Relaxed point defects in Sc2Zn3N4 (P63/mmc)

Each is one defect in a periodic cell, named by the atoms that it adds and removes. Nearby atoms may have rearranged, and its site needn't be the most stable one. Unless it was free, the lattice is the bulk crystal's, which may come from another functional.

One N vacancy (N55Sc28Zn42, net moment 1 μB), relaxed in r2SCAN:
125
Lattice="6.5451 5.6683 0 1.6363 -8.5024 0 1.6363 2.8341 -22.0877" pbc="T T T"
Sc 3.271 -3.772 -20.821
Sc 4.909 -0.944 -20.788
Sc 8.176 -0.949 -20.821
Sc 3.279 1.888 -20.821
Sc 6.54 1.889 -20.796
Sc 4.911 4.729 -20.796
Sc 8.185 4.72 -20.796
N 8.183 0.94 -19.587
N 3.267 3.78 -19.587
N 8.185 6.617 -19.587
N 3.267 -1.886 -19.54
N 6.545 -1.895 -19.54
N 4.914 0.949 -19.54
N 6.545 3.779 -19.535
Zn 3.272 -5.668 -18.684
Zn 4.89 -2.853 -18.605
Zn 3.265 0.027 -18.605
Zn 6.572 -0.007 -18.605
Zn 8.177 2.803 -18.604
Zn 4.883 2.854 -18.604
Zn 6.574 5.681 -18.604
N 4.809 -2.916 -16.566
Zn 6.507 -1.989 -16.565
Zn 3.204 -1.807 -16.566
N 6.665 -0.045 -16.566
N 3.251 0.127 -16.566
Zn 8.475 0.756 -16.566
Zn 5.014 0.963 -16.566
Zn 1.653 1.294 -16.566
N 8.186 2.711 -16.566
N 4.799 2.892 -16.566
Zn 2.961 3.619 -16.566
Zn 6.545 3.779 -16.566
N 6.649 5.734 -16.566
Zn 4.89 -2.854 -14.526
Zn 3.266 0.026 -14.526
Zn 6.571 -0.007 -14.526
Zn 8.178 2.803 -14.528
Zn 4.884 2.853 -14.528
Zn 6.574 5.681 -14.528
Zn 3.273 -5.668 -14.448
N 3.267 -1.887 -13.591
N 6.546 -1.896 -13.591
N 4.914 0.948 -13.591
N 6.545 3.778 -13.596
N 4.904 -4.723 -13.544
N 1.64 0.948 -13.545
N 8.183 0.939 -13.544
Sc 3.271 -3.773 -12.311
Sc 1.64 -0.949 -12.336
Sc 4.909 -0.945 -12.344
Sc 8.176 -0.949 -12.311
Sc 3.279 1.887 -12.311
Sc 6.54 1.888 -12.336
Sc 4.911 4.728 -12.336
N 3.273 -5.669 -11.03
N 1.636 -2.829 -11.04
N 4.909 -2.83 -11.041
N 3.277 -0.003 -11.041
N 6.541 -0.003 -11.041
N 4.914 2.831 -11.04
N 6.541 5.665 -11.04
Sc 3.273 -1.885 -9.754
Sc 6.541 -1.892 -9.754
Sc 4.913 0.941 -9.754
Sc 6.545 3.778 -9.758
Sc 4.91 -4.724 -9.748
Sc 1.636 0.944 -9.748
Sc 8.181 0.945 -9.748
N 3.273 -3.779 -8.507
N 1.637 -0.944 -8.507
N 4.909 -0.945 -8.505
N 8.181 -0.946 -8.507
N 3.273 1.889 -8.507
N 6.546 1.888 -8.507
N 4.908 4.722 -8.507
Zn 3.273 -5.669 -7.567
Zn 1.636 -2.832 -7.569
Zn 4.908 -2.834 -7.567
Zn 3.274 0.001 -7.567
Zn 6.545 -0.002 -7.567
Zn 4.91 2.832 -7.568
Zn 6.543 5.667 -7.569
N 3.273 -5.668 -5.522
Zn 3.272 -3.779 -5.523
Zn 6.545 -3.78 -5.523
N 1.637 -2.833 -5.523
N 4.909 -2.834 -5.522
Zn 1.637 -0.944 -5.523
Zn 4.91 -0.945 -5.521
Zn 8.181 -0.945 -5.522
N 3.273 0 -5.521
N 6.546 0 -5.521
Zn 3.273 1.889 -5.521
Zn 6.546 1.89 -5.522
N 4.909 2.834 -5.522
N 6.545 5.668 -5.522
Zn 3.271 -5.667 -3.477
Zn 1.637 -2.833 -3.477
Zn 4.909 -2.836 -3.477
Zn 3.274 -0.001 -3.475
Zn 6.546 0.002 -3.475
Zn 4.907 2.833 -3.476
Zn 6.545 5.668 -3.477
N 1.636 -6.612 -2.537
N 3.272 -3.778 -2.539
N 6.545 -3.779 -2.537
N 1.636 -0.944 -2.537
N 4.91 -0.945 -2.537
N 3.271 1.889 -2.537
N 6.545 1.891 -2.537
Sc 1.637 -4.718 -1.29
Sc 4.904 -4.725 -1.29
Sc 3.277 -1.892 -1.29
Sc 6.545 -1.889 -1.296
Sc 1.637 0.945 -1.296
Sc 4.909 0.945 -1.286
Sc 6.545 3.779 -1.296
N 3.273 -5.663 -0.002
N 1.641 -2.836 -0.002
N 4.905 -2.836 -0.002
N 3.277 -0.002 -0.003
N 6.545 0.006 -0.003
N 4.904 2.831 -0.003
N 6.545 5.669 -0.014
